Relaxed point defects in HfSe2 (P-3m1)

Each is one defect in a periodic cell, named by the atoms that it adds and removes. Nearby atoms may have rearranged, and its site needn't be the most stable one. Unless it was free, the lattice is the bulk crystal's, which may come from another functional.

One Hf vacancy (Hf17Se36, charge -2), relaxed in HSE06:
53
Lattice="11.2552 0 0 5.6276 9.7473 0 0 0 12.414" pbc="T T T"
Hf 11.286 6.516 0.034
Hf 15.053 6.599 0.062
Hf 13.157 9.703 0.27
Se 11.031 1.776 0.945
Se 3.643 2.195 1.464
Se 13.091 5.264 1.464
Se 7.628 8.653 1.546
Se 7.453 2.279 1.606
Se 5.642 5.399 1.551
Se 9.408 5.468 1.583
Se 11.194 8.669 1.594
Se 14.888 8.531 1.717
Se 1.87 1.088 4.656
Se 5.627 1.093 4.657
Se 9.376 1.086 4.654
Se 3.745 4.335 4.662
Se 7.497 4.33 4.662
Se 11.252 4.328 4.658
Se 5.62 7.584 4.659
Se 9.372 7.584 4.654
Se 13.13 7.58 4.66
Hf 3.745 0 6.199
Hf 11.25 0.001 6.204
Hf 1.879 3.251 6.214
Hf 5.621 3.256 6.213
Hf 9.375 3.251 6.206
Hf 7.497 6.503 6.202
Hf 11.246 6.503 6.195
Hf 15.004 6.499 6.206
Hf 13.123 9.743 6.196
Se 3.746 2.16 7.749
Se 9.377 5.415 7.747
Se 13.121 5.417 7.75
Se 7.499 8.667 7.746
Se 11.249 8.666 7.744
Se 7.498 2.162 7.752
Se 11.249 2.164 7.755
Se 5.623 5.422 7.752
Se 15.001 8.668 7.752
Se 2.063 1.123 10.69
Se 7.444 4.339 10.819
Se 3.784 4.391 10.816
Se 11.188 4.44 10.804
Se 5.785 1.048 10.944
Se 5.583 7.457 10.856
Se 9.397 7.558 10.856
Se 13.162 7.695 10.94
Se 9.819 1.085 11.441
Hf 1.914 3.208 12.138
Hf 3.65 0.006 12.345
Hf 5.614 3.237 12.377
Hf 9.256 3.48 12.403
Hf 7.401 6.682 12.411

One Hf vacancy (Hf17Se36, charge -3, atomic moments summing to 0.7 μB), relaxed in HSE06:
53
Lattice="11.2552 0 0 5.6276 9.7473 0 0 0 12.414" pbc="T T T"
Hf 1.832 3.136 0.003
Hf 9.47 3.139 0.036
Hf 7.457 6.604 0.002
Hf 11.252 6.485 0.057
Se 7.486 2.149 1.518
Se 3.789 2.176 1.531
Se 5.616 5.396 1.51
Se 9.37 5.407 1.516
Se 13.177 5.44 1.513
Se 14.901 8.587 1.512
Se 11.299 8.671 1.515
Se 11.285 2.277 1.605
Se 7.602 8.619 1.581
Se 11.26 4.323 4.649
Se 9.379 7.579 4.648
Se 1.879 1.08 4.651
Se 5.634 1.084 4.661
Se 9.387 1.081 4.653
Se 3.76 4.328 4.659
Se 7.507 4.327 4.658
Se 5.634 7.579 4.653
Se 13.142 7.582 4.653
Hf 1.879 3.244 6.2
Hf 5.632 3.245 6.217
Hf 9.389 3.246 6.201
Hf 3.761 6.494 6.201
Hf 7.512 6.497 6.199
Hf 11.259 6.492 6.184
Hf 5.635 9.743 6.2
Hf 9.38 9.743 6.197
Hf 13.139 9.745 6.203
Se 3.749 2.156 7.748
Se 11.26 2.159 7.748
Se 9.386 5.412 7.743
Se 13.133 5.412 7.741
Se 7.507 8.66 7.748
Se 11.259 8.655 7.738
Se 15.014 8.66 7.747
Se 7.515 2.16 7.753
Se 5.634 5.417 7.752
Se 5.611 1.072 10.847
Se 3.742 4.299 10.843
Se 13.097 7.551 10.816
Se 1.937 1.11 10.872
Se 9.395 1.065 10.911
Se 7.549 4.338 10.896
Se 11.263 4.331 10.867
Se 5.631 7.566 10.878
Se 9.399 7.574 10.861
Hf 7.566 0.025 12.298
Hf 5.661 3.253 12.325
Hf 3.818 6.513 12.281
Hf 3.636 0.002 12.411

One Hf vacancy (Hf17Se36, charge -4), relaxed in HSE06:
53
Lattice="11.2552 0 0 5.6276 9.7473 0 0 0 12.414" pbc="T T T"
Hf 11.256 6.496 0.091
Se 3.773 2.174 1.528
Se 7.486 2.176 1.537
Se 5.632 5.395 1.538
Se 9.359 5.401 1.498
Se 13.159 5.395 1.505
Se 11.254 8.693 1.507
Se 11.26 2.25 1.567
Se 7.567 8.631 1.558
Se 14.952 8.632 1.563
Se 11.255 4.319 4.644
Se 9.372 7.586 4.641
Se 13.141 7.588 4.642
Se 1.876 1.084 4.655
Se 5.629 1.092 4.665
Se 9.381 1.083 4.654
Se 3.757 4.328 4.661
Se 7.499 4.329 4.661
Se 5.629 7.582 4.652
Hf 7.508 0 6.201
Hf 1.876 3.25 6.206
Hf 5.628 3.248 6.233
Hf 9.381 3.25 6.204
Hf 3.752 6.496 6.194
Hf 7.503 6.496 6.196
Hf 11.257 6.497 6.168
Hf 5.628 9.746 6.201
Hf 9.376 9.745 6.2
Se 11.254 2.163 7.749
Se 9.385 5.417 7.739
Se 13.127 5.417 7.74
Se 7.503 8.662 7.747
Se 11.254 8.653 7.735
Se 15.007 8.661 7.746
Se 3.742 2.157 7.757
Se 7.512 2.159 7.759
Se 5.628 5.426 7.756
Se 1.935 1.111 10.836
Se 9.321 1.111 10.84
Se 5.626 7.495 10.83
Se 5.634 1.052 10.892
Se 3.73 4.348 10.894
Se 7.53 4.343 10.897
Se 11.253 4.347 10.863
Se 9.399 7.566 10.865
Se 13.118 7.571 10.87
Hf 5.634 3.25 12.307
Hf 7.639 -0.001 12.409
Hf 1.813 3.129 12.402
Hf 9.452 3.122 12.407
Hf 3.82 6.614 12.411
Hf 7.431 6.619 12.406
Hf 9.248 9.745 12.404

One interstitial Hf atom (Hf19Se36, charge +4), relaxed in r2SCAN+rVV10:
55
Lattice="11.2552 0 0 5.6276 9.7473 0 0 0 12.414" pbc="T T T"
Hf 5.627 3.253 0.078
Se 11.251 2.124 1.521
Se 9.365 5.408 1.547
Se 13.14 5.412 1.549
Se 7.463 8.682 1.515
Se 11.258 8.677 1.544
Se 15.041 8.686 1.525
Se 3.738 2.154 1.563
Se 7.521 2.15 1.561
Se 5.627 5.438 1.567
Hf 0.001 0.002 3.1
Se 11.261 4.312 4.633
Se 9.366 7.601 4.638
Se 13.149 7.597 4.64
Se 1.846 1.064 4.675
Se 5.63 1.073 4.657
Se 9.426 1.069 4.687
Se 3.747 4.34 4.652
Se 7.522 4.343 4.653
Se 5.637 7.625 4.679
Hf 11.258 6.497 6.121
Hf 5.634 3.253 6.203
Hf 9.382 3.328 6.241
Hf 13.139 3.317 6.235
Hf 7.576 6.464 6.24
Hf 14.944 6.456 6.244
Hf 9.437 9.723 6.248
Hf 13.057 9.717 6.25
Hf 16.874 9.746 6.514
Se 3.735 2.163 7.74
Se 7.529 2.156 7.738
Se 5.63 5.445 7.731
Se 11.263 2.225 7.812
Se 9.414 5.435 7.785
Se 13.1 5.435 7.777
Se 7.556 8.64 7.813
Se 11.259 8.626 7.781
Se 14.961 8.635 7.814
Se 1.927 1.116 10.801
Se 5.628 1.125 10.831
Se 9.33 1.11 10.8
Se 3.787 4.317 10.836
Se 7.473 4.318 10.831
Se 5.623 7.524 10.802
Se 11.258 4.306 10.883
Se 9.358 7.595 10.877
Se 13.153 7.588 10.875
Hf 0.012 0.005 12.1
Hf 3.828 0.033 12.366
Hf 7.446 0.028 12.365
Hf 1.945 3.296 12.37
Hf 9.311 3.288 12.373
Hf 3.749 6.434 12.38
Hf 7.503 6.426 12.376
Hf 11.252 6.497 12.411

One interstitial Hf atom (Hf19Se36, charge +2), loosely relaxed in r2SCAN+rVV10:
55
Lattice="11.2552 0 0 5.6276 9.7473 0 0 0 12.414" pbc="T T T"
Hf 11.259 6.5 0.028
Hf 5.629 3.254 0.07
Se 9.349 5.401 1.54
Se 13.153 5.41 1.546
Se 11.258 8.682 1.545
Se 3.748 2.164 1.576
Se 7.522 2.163 1.575
Se 11.265 2.204 1.581
Se 5.635 5.435 1.572
Se 7.542 8.664 1.582
Se 14.976 8.655 1.585
Hf 0.002 0.002 3.099
Se 1.911 1.096 4.613
Se 9.346 1.085 4.617
Se 11.25 4.319 4.628
Se 5.619 7.547 4.62
Se 9.369 7.585 4.624
Se 13.139 7.588 4.62
Se 5.63 1.066 4.662
Se 3.733 4.343 4.657
Se 7.541 4.353 4.664
Hf 11.262 6.499 6.13
Hf 5.627 3.252 6.173
Hf 9.392 3.283 6.24
Hf 13.119 3.285 6.222
Hf 7.552 6.494 6.24
Hf 14.95 6.488 6.238
Hf 9.401 9.714 6.224
Hf 13.092 9.706 6.235
Hf 11.251 -0.001 6.268
Se 7.517 2.148 7.728
Se 3.742 2.162 7.722
Se 5.62 5.436 7.722
Se 11.258 2.163 7.772
Se 9.402 5.423 7.758
Se 13.103 5.423 7.76
Se 11.252 8.634 7.758
Se 7.504 8.662 7.778
Se 15.01 8.66 7.778
Se 1.881 1.092 10.838
Se 9.38 1.091 10.842
Se 5.63 7.585 10.846
Se 5.635 1.121 10.854
Se 3.785 4.326 10.855
Se 7.486 4.328 10.85
Se 11.265 4.318 10.889
Se 9.369 7.6 10.884
Se 13.145 7.588 10.89
Hf 0.008 0.007 12.347
Hf 3.798 0.041 12.38
Hf 7.478 0.034 12.39
Hf 1.934 3.267 12.376
Hf 9.333 3.262 12.374
Hf 3.766 6.467 12.392
Hf 7.496 6.464 12.374

One interstitial Hf atom (Hf19Se36, charge +3, atomic moments summing to 0.7 μB), relaxed in r2SCAN+rVV10:
55
Lattice="11.2552 0 0 5.6276 9.7473 0 0 0 12.414" pbc="T T T"
Hf 11.263 6.503 0.013
Hf 5.63 3.26 0.079
Se 9.36 5.408 1.54
Se 13.15 5.41 1.549
Se 11.256 8.685 1.546
Se 3.743 2.158 1.566
Se 7.523 2.15 1.564
Se 11.258 2.171 1.557
Se 5.628 5.447 1.571
Se 7.506 8.669 1.554
Se 15.006 8.667 1.562
Hf 0.002 0.002 3.1
Se 1.88 1.085 4.64
Se 9.38 1.081 4.646
Se 3.738 4.342 4.649
Se 11.258 4.304 4.63
Se 5.626 7.58 4.642
Se 9.364 7.598 4.64
Se 13.148 7.594 4.631
Se 5.632 1.068 4.655
Se 7.528 4.343 4.66
Hf 11.262 6.491 6.121
Hf 5.623 3.25 6.187
Hf 9.386 3.303 6.242
Hf 13.134 3.296 6.23
Hf 7.557 6.475 6.242
Hf 14.95 6.468 6.243
Hf 9.417 9.73 6.238
Hf 13.078 9.717 6.243
Hf 16.875 9.745 6.381
Se 3.74 2.167 7.743
Se 7.517 2.157 7.735
Se 5.623 5.433 7.732
Se 11.263 2.191 7.792
Se 9.406 5.429 7.77
Se 13.103 5.425 7.768
Se 11.252 8.627 7.761
Se 14.988 8.646 7.796
Se 7.529 8.652 7.793
Se 1.899 1.103 10.819
Se 9.358 1.099 10.821
Se 7.482 4.324 10.84
Se 5.626 7.559 10.822
Se 5.634 1.124 10.854
Se 3.785 4.326 10.85
Se 11.261 4.318 10.886
Se 9.368 7.593 10.878
Se 13.147 7.585 10.871
Hf 0.01 0.005 12.233
Hf 3.809 0.032 12.372
Hf 7.469 0.023 12.376
Hf 1.936 3.282 12.372
Hf 9.325 3.275 12.373
Hf 7.5 6.447 12.373
Hf 3.754 6.458 12.384

One interstitial Hf atom (Hf19Se36, charge +4), loosely relaxed in HSE06:
55
Lattice="11.2552 0 0 5.6276 9.7473 0 0 0 12.414" pbc="T T T"
Hf 5.625 3.245 0.086
Se 11.253 2.119 1.525
Se 9.362 5.404 1.539
Se 13.14 5.41 1.54
Se 7.46 8.689 1.519
Se 11.257 8.677 1.534
Se 15.046 8.693 1.529
Se 7.524 2.147 1.555
Se 3.732 2.152 1.562
Se 5.626 5.438 1.553
Hf 0.002 0.003 3.101
Se 11.259 4.315 4.647
Se 9.364 7.602 4.647
Se 13.157 7.601 4.634
Se 1.843 1.059 4.672
Se 5.63 1.076 4.665
Se 9.425 1.059 4.68
Se 3.747 4.339 4.659
Se 7.527 4.345 4.662
Se 5.63 7.632 4.676
Hf 11.267 6.508 6.115
Hf 5.636 3.256 6.203
Hf 9.383 3.318 6.237
Hf 13.141 3.317 6.231
Hf 7.571 6.468 6.235
Hf 14.936 6.456 6.239
Hf 9.442 9.721 6.245
Hf 13.053 9.71 6.245
Hf 11.247 0.001 6.503
Se 7.529 2.147 7.726
Se 3.733 2.161 7.727
Se 5.625 5.454 7.719
Se 11.269 2.225 7.804
Se 9.422 5.438 7.762
Se 13.093 5.434 7.769
Se 7.556 8.645 7.803
Se 11.257 8.622 7.781
Se 14.963 8.637 7.801
Se 1.924 1.113 10.812
Se 5.629 1.128 10.837
Se 9.332 1.107 10.81
Se 3.794 4.316 10.85
Se 7.466 4.314 10.848
Se 5.621 7.528 10.813
Se 11.26 4.298 10.896
Se 9.357 7.603 10.889
Se 13.152 7.59 10.884
Hf 0.011 0.006 12.112
Hf 3.829 0.039 12.37
Hf 7.445 0.029 12.368
Hf 1.948 3.293 12.375
Hf 9.313 3.283 12.378
Hf 3.745 6.438 12.383
Hf 7.504 6.43 12.378
Hf 11.251 6.495 12.411

One interstitial Hf atom (Hf19Se36, charge +3, atomic moments summing to 0.7 μB), relaxed in HSE06:
55
Lattice="11.2552 0 0 5.6276 9.7473 0 0 0 12.414" pbc="T T T"
Hf 11.257 6.499 0.012
Hf 5.63 3.257 0.079
Se 9.359 5.404 1.535
Se 13.145 5.41 1.54
Se 11.257 8.68 1.536
Se 3.745 2.16 1.563
Se 7.522 2.155 1.563
Se 11.259 2.167 1.555
Se 5.631 5.441 1.566
Se 7.503 8.672 1.551
Se 15.011 8.671 1.555
Hf 0.002 0.002 3.1
Se 1.877 1.081 4.645
Se 9.384 1.078 4.649
Se 11.256 4.31 4.634
Se 5.627 7.584 4.645
Se 9.366 7.596 4.638
Se 13.142 7.591 4.636
Se 5.629 1.071 4.664
Se 3.742 4.34 4.66
Se 7.528 4.347 4.666
Hf 11.258 6.494 6.121
Hf 5.629 3.252 6.188
Hf 9.389 3.309 6.238
Hf 13.129 3.304 6.227
Hf 7.568 6.477 6.238
Hf 14.94 6.469 6.238
Hf 9.424 9.718 6.235
Hf 13.072 9.71 6.239
Hf 16.877 9.745 6.368
Se 7.527 2.149 7.721
Se 3.733 2.161 7.722
Se 5.624 5.447 7.713
Se 11.262 2.191 7.778
Se 9.414 5.433 7.768
Se 13.092 5.432 7.765
Se 11.254 8.618 7.762
Se 14.987 8.649 7.78
Se 7.528 8.654 7.781
Se 1.9 1.102 10.833
Se 9.359 1.097 10.833
Se 7.473 4.319 10.845
Se 5.625 7.56 10.837
Se 5.632 1.133 10.852
Se 3.795 4.319 10.851
Se 11.262 4.304 10.901
Se 9.36 7.602 10.894
Se 13.154 7.591 10.892
Hf 0.01 0.006 12.246
Hf 3.814 0.041 12.376
Hf 7.462 0.033 12.379
Hf 1.946 3.282 12.376
Hf 9.318 3.274 12.376
Hf 3.757 6.448 12.388
Hf 7.498 6.441 12.376

One interstitial Hf atom (Hf19Se36, charge +2), relaxed in HSE06:
55
Lattice="11.2552 0 0 5.6276 9.7473 0 0 0 12.414" pbc="T T T"
Hf 11.262 6.5 0.028
Hf 5.629 3.254 0.071
Se 9.352 5.402 1.534
Se 13.151 5.409 1.541
Se 11.256 8.681 1.539
Se 3.749 2.165 1.571
Se 7.522 2.161 1.57
Se 11.267 2.205 1.581
Se 5.634 5.436 1.567
Se 7.542 8.665 1.582
Se 14.978 8.657 1.587
Hf 0.002 0.002 3.1
Se 1.909 1.094 4.614
Se 9.345 1.085 4.618
Se 11.252 4.315 4.634
Se 5.619 7.546 4.619
Se 9.366 7.589 4.63
Se 13.138 7.587 4.627
Se 5.631 1.07 4.663
Se 3.736 4.342 4.66
Se 7.536 4.35 4.668
Hf 11.259 6.498 6.129
Hf 5.625 3.251 6.173
Hf 9.391 3.288 6.239
Hf 13.123 3.287 6.221
Hf 7.556 6.49 6.239
Hf 14.946 6.485 6.237
Hf 9.408 9.717 6.222
Hf 13.088 9.705 6.234
Hf 16.879 9.746 6.247
Se 7.518 2.147 7.718
Se 3.74 2.161 7.717
Se 5.62 5.439 7.713
Se 11.259 2.163 7.754
Se 9.408 5.427 7.758
Se 13.095 5.425 7.757
Se 11.25 8.625 7.756
Se 7.505 8.664 7.759
Se 15.01 8.661 7.764
Se 1.878 1.089 10.852
Se 5.636 1.128 10.858
Se 9.381 1.087 10.857
Se 3.792 4.326 10.858
Se 7.479 4.324 10.854
Se 11.266 4.313 10.901
Se 5.628 7.588 10.861
Se 9.368 7.603 10.896
Se 13.148 7.589 10.896
Hf 0.008 0.006 12.367
Hf 3.799 0.044 12.381
Hf 7.476 0.033 12.392
Hf 1.94 3.267 12.377
Hf 9.33 3.263 12.375
Hf 3.764 6.466 12.394
Hf 7.495 6.461 12.376

Hf in place of one Se atom (Hf19Se35, charge +2), loosely relaxed in r2SCAN+rVV10:
54
Lattice="11.2552 0 0 5.6276 9.7473 0 0 0 12.414" pbc="T T T"
Hf 3.776 0.025 0.016
Hf 5.704 3.319 0.026
Hf 11.289 6.532 0.029
Hf 7.539 6.541 0.077
Hf 3.838 6.567 0.052
Se 9.443 5.363 1.517
Se 11.316 8.712 1.541
Se 7.479 8.765 1.528
Se 3.753 2.217 1.555
Se 7.611 2.167 1.572
Se 13.167 5.411 1.57
Se 5.668 5.453 1.626
Se 15.047 8.787 1.581
Hf 9.99 1.462 2.217
Se 1.829 1.077 4.626
Se 5.653 1.058 4.639
Se 3.754 4.322 4.648
Se 11.239 4.263 4.602
Se 9.379 7.563 4.6
Se 13.137 7.587 4.639
Se 9.391 1.052 4.729
Se 7.529 4.309 4.667
Se 5.631 7.589 4.655
Hf 11.259 6.469 6.126
Hf 9.372 9.738 6.14
Hf 1.892 3.246 6.216
Hf 5.628 3.237 6.201
Hf 3.759 6.486 6.197
Hf 7.507 6.495 6.173
Hf 9.389 3.297 6.286
Hf 5.691 9.693 6.306
Hf 13.054 9.692 6.281
Se 3.744 2.129 7.736
Se 5.635 5.401 7.739
Se 13.116 5.41 7.733
Se 11.215 8.617 7.742
Se 7.506 2.149 7.761
Se 11.267 2.151 7.775
Se 9.389 5.437 7.761
Se 7.553 8.642 7.778
Se 15.001 8.656 7.769
Se 9.383 1.096 10.773
Se 1.947 1.181 10.838
Se 7.47 4.4 10.837
Se 11.363 4.369 10.826
Se 5.653 7.537 10.843
Se 5.64 1.163 10.857
Se 3.845 4.402 10.863
Se 9.416 7.606 10.887
Se 13.199 7.572 10.858
Hf 0.089 0.015 12.197
Hf 9.429 3.346 12.18
Hf 2.055 3.379 12.338
Hf 13.098 9.739 12.266

Hf in place of one Se atom (Hf19Se35, charge +4), loosely relaxed in r2SCAN+rVV10:
54
Lattice="11.2552 0 0 5.6276 9.7473 0 0 0 12.414" pbc="T T T"
Hf 5.612 3.286 0.005
Hf 3.762 6.494 0.022
Hf 7.487 6.509 0.125
Se 7.558 2.181 1.519
Se 9.374 5.342 1.519
Se 11.207 8.65 1.536
Se 7.427 8.719 1.523
Se 15.036 8.724 1.522
Se 3.754 2.144 1.565
Se 5.59 5.407 1.606
Se 13.086 5.435 1.566
Hf 13.091 3.221 3.078
Se 1.8 1.073 4.602
Se 5.578 1.064 4.574
Se 9.366 1.063 4.619
Se 3.706 4.287 4.584
Se 7.484 4.281 4.622
Se 11.216 4.251 4.604
Se 9.342 7.548 4.602
Se 13.103 7.525 4.591
Se 5.591 7.565 4.614
Hf 13.087 9.71 6.073
Hf 5.636 3.186 6.186
Hf 9.258 3.174 6.24
Hf 7.466 6.46 6.162
Hf 11.217 6.528 6.18
Hf 14.983 6.509 6.183
Hf 9.418 9.678 6.176
Hf 16.776 9.653 6.235
Hf 13.059 3.196 6.414
Se 3.743 2.103 7.741
Se 7.447 2.083 7.748
Se 5.563 5.354 7.701
Se 9.367 5.378 7.704
Se 13.09 5.421 7.741
Se 11.239 8.634 7.727
Se 14.915 8.632 7.736
Se 7.486 8.656 7.692
Se 11.187 2.104 7.788
Se 9.366 1.089 10.84
Se 3.787 4.371 10.814
Se 7.424 4.386 10.802
Se 5.615 7.51 10.808
Se 9.306 7.557 10.838
Se 1.817 1.1 10.873
Se 5.577 1.115 10.872
Se 11.226 4.292 10.871
Se 13.123 7.541 10.879
Hf 1.95 3.306 12.229
Hf 9.198 3.327 12.232
Hf 5.587 9.581 12.235
Hf 7.478 0.005 12.403
Hf 11.188 6.54 12.352
Hf 9.367 9.694 12.354

Hf in place of one Se atom (Hf19Se35, charge +1, atomic moments summing to 0.6 μB), loosely relaxed in r2SCAN+rVV10:
54
Lattice="11.2552 0 0 5.6276 9.7473 0 0 0 12.414" pbc="T T T"
Hf 3.78 0.02 0.012
Hf 5.732 3.327 0.047
Hf 11.279 6.542 0.026
Hf 3.858 6.589 0.06
Hf 7.558 6.555 0.056
Se 9.451 5.359 1.515
Se 11.336 8.732 1.538
Se 7.481 8.779 1.522
Se 3.766 2.202 1.563
Se 7.626 2.195 1.597
Se 13.161 5.435 1.568
Se 5.706 5.478 1.625
Se 15.081 8.799 1.599
Hf 10.074 1.525 2.215
Se 1.819 1.062 4.616
Se 5.636 1.061 4.639
Se 11.229 4.248 4.596
Se 3.74 4.305 4.645
Se 7.512 4.294 4.647
Se 9.357 7.552 4.606
Se 13.127 7.568 4.639
Se 9.357 1.025 4.731
Se 5.624 7.581 4.664
Hf 11.245 6.47 6.128
Hf 9.363 9.728 6.14
Hf 1.88 3.227 6.211
Hf 5.622 3.236 6.202
Hf 3.747 6.47 6.193
Hf 7.491 6.463 6.179
Hf 9.37 3.281 6.266
Hf 5.664 9.694 6.301
Hf 13.046 9.693 6.276
Se 3.737 2.123 7.731
Se 13.098 5.394 7.723
Se 11.195 8.602 7.744
Se 7.486 2.139 7.763
Se 11.248 2.153 7.772
Se 5.618 5.393 7.751
Se 9.384 5.418 7.759
Se 7.537 8.622 7.765
Se 14.986 8.64 7.766
Se 9.388 1.098 10.699
Se 1.967 1.184 10.848
Se 7.475 4.406 10.835
Se 11.375 4.392 10.848
Se 5.668 7.55 10.835
Se 5.667 1.169 10.884
Se 3.849 4.409 10.866
Se 9.423 7.614 10.86
Se 13.211 7.595 10.885
Hf 0.043 0.058 12.199
Hf 9.437 3.288 12.184
Hf 7.528 0.027 12.297
Hf 2.058 3.375 12.366

Hf in place of one Se atom (Hf19Se35, charge +3, atomic moments summing to 0.7 μB), relaxed in r2SCAN+rVV10:
54
Lattice="11.2552 0 0 5.6276 9.7473 0 0 0 12.414" pbc="T T T"
Hf 3.807 0.031 0.02
Hf 5.695 3.327 0.04
Hf 11.3 6.557 0.027
Hf 3.845 6.545 0.059
Hf 7.571 6.557 0.078
Se 9.464 5.357 1.515
Se 11.345 8.73 1.546
Se 7.488 8.783 1.522
Se 3.765 2.215 1.562
Se 7.652 2.188 1.591
Se 13.172 5.421 1.565
Se 5.692 5.462 1.623
Se 15.091 8.812 1.594
Hf 10.031 1.487 2.306
Se 1.802 1.07 4.6
Se 5.641 1.062 4.639
Se 11.217 4.237 4.589
Se 3.74 4.309 4.638
Se 7.51 4.296 4.65
Se 9.35 7.552 4.593
Se 13.131 7.583 4.632
Se 5.617 7.583 4.663
Se 9.347 1.041 4.753
Hf 11.244 6.464 6.101
Hf 9.357 9.733 6.117
Hf 1.883 3.234 6.208
Hf 5.613 3.24 6.198
Hf 3.743 6.467 6.196
Hf 7.486 6.465 6.167
Hf 9.359 3.306 6.3
Hf 5.686 9.684 6.312
Hf 13.005 9.663 6.302
Se 3.734 2.119 7.724
Se 13.085 5.397 7.718
Se 11.169 8.594 7.749
Se 7.486 2.132 7.76
Se 11.247 2.153 7.766
Se 5.616 5.397 7.753
Se 9.389 5.446 7.76
Se 7.549 8.622 7.765
Se 14.984 8.646 7.757
Se 9.408 1.11 10.77
Se 1.976 1.184 10.82
Se 7.47 4.398 10.841
Se 11.383 4.39 10.818
Se 5.655 7.541 10.846
Se 5.672 1.178 10.872
Se 3.848 4.404 10.873
Se 9.421 7.616 10.885
Se 13.229 7.588 10.878
Hf 0.123 0.03 12.164
Hf 9.451 3.365 12.153
Hf 7.505 0.013 12.278
Hf 2.042 3.363 12.342

Hf in place of one Se atom (Hf19Se35, charge +4), relaxed in HSE06:
54
Lattice="11.2552 0 0 5.6276 9.7473 0 0 0 12.414" pbc="T T T"
Hf 5.616 3.287 0.013
Hf 3.767 6.492 0.029
Hf 7.488 6.508 0.125
Se 7.56 2.175 1.522
Se 9.374 5.344 1.515
Se 7.43 8.717 1.52
Se 11.213 8.65 1.527
Se 15.035 8.724 1.526
Se 3.754 2.144 1.577
Se 5.593 5.405 1.605
Se 13.091 5.432 1.578
Hf 13.097 3.224 3.071
Se 1.799 1.08 4.595
Se 5.57 1.064 4.58
Se 9.361 1.064 4.618
Se 3.706 4.286 4.587
Se 7.481 4.284 4.629
Se 11.223 4.253 4.601
Se 9.346 7.548 4.607
Se 13.096 7.523 4.59
Se 5.586 7.564 4.623
Hf 13.085 9.709 6.067
Hf 5.639 3.184 6.178
Hf 9.257 3.172 6.23
Hf 7.468 6.464 6.161
Hf 11.215 6.53 6.173
Hf 14.972 6.513 6.174
Hf 9.41 9.678 6.17
Hf 16.77 9.658 6.226
Hf 13.063 3.198 6.397
Se 3.743 2.106 7.722
Se 7.447 2.078 7.732
Se 5.554 5.355 7.677
Se 9.369 5.372 7.687
Se 13.087 5.419 7.724
Se 11.236 8.639 7.711
Se 14.911 8.635 7.72
Se 7.476 8.663 7.678
Se 11.187 2.109 7.771
Se 3.802 4.376 10.828
Se 7.41 4.397 10.807
Se 5.62 7.493 10.816
Se 9.307 7.556 10.849
Se 1.809 1.105 10.9
Se 5.577 1.118 10.887
Se 9.38 1.095 10.86
Se 11.233 4.277 10.899
Se 13.129 7.535 10.894
Hf 1.968 3.312 12.243
Hf 9.177 3.337 12.239
Hf 5.587 9.558 12.245
Hf 7.484 0.004 12.406
Hf 11.189 6.536 12.358
Hf 9.368 9.692 12.36

Hf in place of one Se atom (Hf19Se35, charge +3, atomic moments summing to 0.5 μB), loosely relaxed in HSE06:
54
Lattice="11.2552 0 0 5.6276 9.7473 0 0 0 12.414" pbc="T T T"
Hf 7.492 0.001 -0.001
Hf 5.621 3.278 0.022
Hf 3.769 6.491 0.03
Hf 7.481 6.5 0.125
Se 7.554 2.159 1.543
Se 9.374 5.352 1.529
Se 11.212 8.644 1.523
Se 7.439 8.711 1.53
Se 15.025 8.717 1.545
Se 3.752 2.129 1.579
Se 5.591 5.399 1.614
Se 13.089 5.44 1.582
Hf 13.094 3.225 3.101
Se 1.797 1.032 4.565
Se 5.573 1.063 4.584
Se 9.352 1.063 4.597
Se 3.728 4.297 4.573
Se 7.471 4.287 4.634
Se 11.175 4.272 4.572
Se 13.093 7.531 4.584
Se 5.576 7.566 4.628
Se 9.359 7.563 4.614
Hf 7.465 6.469 6.145
Hf 13.093 9.717 6.082
Hf 5.632 3.183 6.185
Hf 9.286 3.169 6.216
Hf 11.224 6.52 6.178
Hf 14.96 6.516 6.179
Hf 9.4 9.7 6.185
Hf 16.772 9.694 6.217
Hf 13.083 3.21 6.261
Se 3.721 2.121 7.717
Se 7.452 2.082 7.731
Se 11.206 2.125 7.744
Se 5.565 5.37 7.677
Se 9.365 5.369 7.677
Se 13.086 5.398 7.707
Se 11.24 8.643 7.71
Se 14.919 8.64 7.723
Se 7.462 8.666 7.673
Se 3.797 4.366 10.847
Se 7.426 4.376 10.824
Se 5.615 7.506 10.824
Se 1.813 1.105 10.899
Se 5.581 1.112 10.895
Se 9.376 1.092 10.859
Se 11.232 4.274 10.894
Se 9.305 7.546 10.854
Se 13.127 7.534 10.9
Hf 1.95 3.303 12.272
Hf 9.207 3.316 12.271
Hf 5.589 9.582 12.27
Hf 11.187 6.523 12.363
Hf 9.364 9.689 12.364

Hf in place of one Se atom (Hf19Se35, charge +2), relaxed in HSE06:
54
Lattice="11.2552 0 0 5.6276 9.7473 0 0 0 12.414" pbc="T T T"
Hf 3.781 0.023 0.018
Hf 5.708 3.321 0.036
Hf 11.282 6.543 0.03
Hf 7.541 6.539 0.077
Hf 3.845 6.566 0.058
Se 9.447 5.359 1.505
Se 11.325 8.722 1.534
Se 7.477 8.77 1.514
Se 3.763 2.207 1.557
Se 7.619 2.179 1.573
Se 13.16 5.421 1.558
Se 5.67 5.45 1.624
Se 15.061 8.786 1.578
Hf 9.997 1.461 2.201
Se 1.827 1.079 4.629
Se 5.649 1.064 4.645
Se 11.239 4.259 4.614
Se 9.37 7.562 4.612
Se 13.139 7.585 4.648
Se 9.381 1.049 4.725
Se 3.754 4.318 4.653
Se 7.523 4.308 4.667
Se 5.63 7.585 4.668
Hf 11.256 6.47 6.121
Hf 9.372 9.739 6.135
Hf 1.895 3.244 6.214
Hf 5.628 3.24 6.2
Hf 3.757 6.478 6.198
Hf 7.503 6.484 6.174
Hf 9.38 3.297 6.283
Hf 5.69 9.695 6.3
Hf 13.044 9.689 6.275
Se 3.747 2.126 7.725
Se 5.634 5.401 7.738
Se 13.105 5.41 7.721
Se 11.204 8.611 7.732
Se 14.996 8.658 7.749
Se 7.504 2.142 7.751
Se 11.262 2.154 7.761
Se 9.394 5.442 7.752
Se 7.558 8.635 7.762
Se 9.384 1.097 10.774
Se 7.446 4.401 10.841
Se 5.646 7.517 10.846
Se 1.945 1.191 10.859
Se 5.651 1.169 10.875
Se 3.859 4.409 10.874
Se 11.374 4.363 10.857
Se 9.407 7.608 10.888
Se 13.209 7.577 10.88
Hf 0.079 0.001 12.189
Hf 9.41 3.346 12.173
Hf 7.487 0.003 12.278
Hf 2.079 3.386 12.349
